Relaxed structures from a DFT study of gaseous NiCl2(cod); name: dichloro(1,5-cyclooctadiene)nickel

They can include metastable forms and fragments. An ion may have rearranged or come apart. Learned potentials proposed many of the starting structures.

The neutral form of NiCl2(cod) (8 C, 2 Cl, 12 H and 1 Ni atoms, triplet), relaxed in ωB97X-D3(BJ):
23
pbc="F F F"
Ni -0.502 1.421 1.174
Cl 0.858 1.61 2.876
Cl -2.298 2.465 0.493
C -0.693 0.544 -1.777
C -1.181 -0.761 -1.111
C -1.415 -0.674 0.383
C -0.495 -0.933 1.347
C 0.959 -1.297 1.155
C 1.674 -0.637 -0.045
C 1.361 0.83 -0.253
C 0.357 1.326 -1.022
H -0.304 0.31 -2.784
H -1.552 1.214 -1.919
H -2.132 -1.043 -1.587
H -0.483 -1.584 -1.315
H -2.441 -0.469 0.706
H -0.847 -0.952 2.386
H 1.485 -1.02 2.079
H 1.04 -2.395 1.062
H 1.458 -1.183 -0.973
H 2.757 -0.732 0.119
H 2.061 1.548 0.188
H 0.334 2.411 -1.18

The cation of NiCl2(cod) (8 C, 2 Cl, 12 H and 1 Ni atoms, charge +1, doublet), relaxed in ωB97X-D3(BJ):
23
pbc="F F F"
Ni -0.133 1.491 1.207
Cl 0.952 1.767 2.963
Cl -2.397 1.176 0.647
C -0.633 0.611 -1.776
C -1.281 -0.615 -1.109
C -1.598 -0.458 0.37
C -0.461 -0.465 1.372
C 0.846 -1.176 1.129
C 1.653 -0.654 -0.077
C 1.453 0.831 -0.288
C 0.415 1.372 -0.991
H -0.174 0.295 -2.729
H -1.425 1.32 -2.054
H -2.22 -0.835 -1.638
H -0.667 -1.522 -1.209
H -2.353 -1.193 0.69
H -0.822 -0.534 2.407
H 1.439 -1.076 2.048
H 0.626 -2.256 1.018
H 1.388 -1.188 -1.001
H 2.719 -0.853 0.101
H 2.23 1.507 0.087
H 0.444 2.457 -1.168

The anion of NiCl2(cod) (8 C, 2 Cl, 12 H and 1 Ni atoms, charge -1, doublet), relaxed in ωB97X-D3(BJ):
23
pbc="F F F"
Ni -0.803 -0.238 1.418
Cl -2.762 -1.472 1.594
Cl -0.067 0.571 3.464
C 1.759 0.397 -0.058
C 1.008 1.713 0.228
C -0.494 1.555 0.335
C -1.302 0.748 -0.432
C -0.836 -0.111 -1.594
C -0.477 -1.55 -1.171
C 0.216 -1.643 0.173
C 1.167 -0.791 0.676
H 1.787 0.189 -1.139
H 2.81 0.518 0.253
H 1.348 2.1 1.2
H 1.27 2.472 -0.536
H -0.986 2.264 1.01
H -2.384 0.843 -0.304
H 0.016 0.374 -2.096
H -1.641 -0.157 -2.346
H -1.41 -2.125 -1.078
H 0.131 -2.037 -1.959
H 0.008 -2.558 0.738
H 1.64 -1.061 1.625

The neutral form of NiCl(cod) (8 C, 1 Cl, 12 H and 1 Ni atoms, doublet), relaxed in ωB97X-D3(BJ):
22
pbc="F F F"
Ni -1.48 0.362 -0.913
Cl -3.512 0.979 -1.225
C 0.559 -1.66 -0.073
C -0.481 -1.576 1.066
C -1.132 -0.221 1.239
C -0.537 0.994 1.11
C 0.928 1.235 0.815
C 1.227 1.384 -0.692
C 0.484 0.421 -1.594
C 0.165 -0.893 -1.324
H 0.693 -2.719 -0.34
H 1.543 -1.314 0.274
H -1.285 -2.302 0.868
H -0.015 -1.894 2.016
H -2.182 -0.231 1.553
H -1.156 1.878 1.304
H 1.243 2.159 1.324
H 1.533 0.43 1.253
H 2.315 1.291 -0.864
H 0.958 2.404 -1.011
H 0.35 0.763 -2.628
H -0.22 -1.491 -2.158

The cation of NiCl(cod) (8 C, 1 Cl, 12 H and 1 Ni atoms, charge +1, triplet), relaxed in ωB97X-D3(BJ):
22
pbc="F F F"
Ni -1.688 0.503 -0.574
Cl -3.579 1.065 -1.189
C 0.997 1.138 0.905
C 1.095 1.534 -0.585
C 0.343 0.651 -1.556
C 0.107 -0.692 -1.454
C 0.607 -1.615 -0.362
C -0.365 -1.751 0.83
C -0.973 -0.463 1.339
C -0.407 0.781 1.35
H 1.335 1.995 1.505
H 1.679 0.313 1.141
H 0.731 2.566 -0.717
H 2.156 1.562 -0.89
H 0.024 1.136 -2.489
H -0.417 -1.161 -2.298
H 0.745 -2.614 -0.801
H 1.599 -1.289 -0.029
H 0.149 -2.249 1.671
H -1.191 -2.429 0.558
H -1.952 -0.561 1.829
H -0.997 1.583 1.815

The anion of NiCl(cod) (8 C, 1 Cl, 12 H and 1 Ni atoms, charge -1, singlet), relaxed in ωB97X-D3(BJ):
22
pbc="F F F"
Ni -1.223 -0.728 -1.427
Cl -3.374 -0.577 -1.769
C 0.47 -1.419 0.873
C -0.743 -0.799 1.596
C -1.257 0.537 1.107
C -0.581 1.548 0.544
C 0.882 1.568 0.192
C 1.183 1.008 -1.214
C 0.641 -0.374 -1.552
C 0.359 -1.459 -0.652
H 0.554 -2.457 1.243
H 1.404 -0.927 1.198
H -1.583 -1.506 1.5
H -0.529 -0.728 2.683
H -2.339 0.674 1.215
H -1.17 2.413 0.211
H 1.247 2.61 0.231
H 1.465 1.019 0.945
H 2.285 1.029 -1.348
H 0.78 1.72 -1.96
H 0.985 -0.688 -2.554
H 0.544 -2.465 -1.064
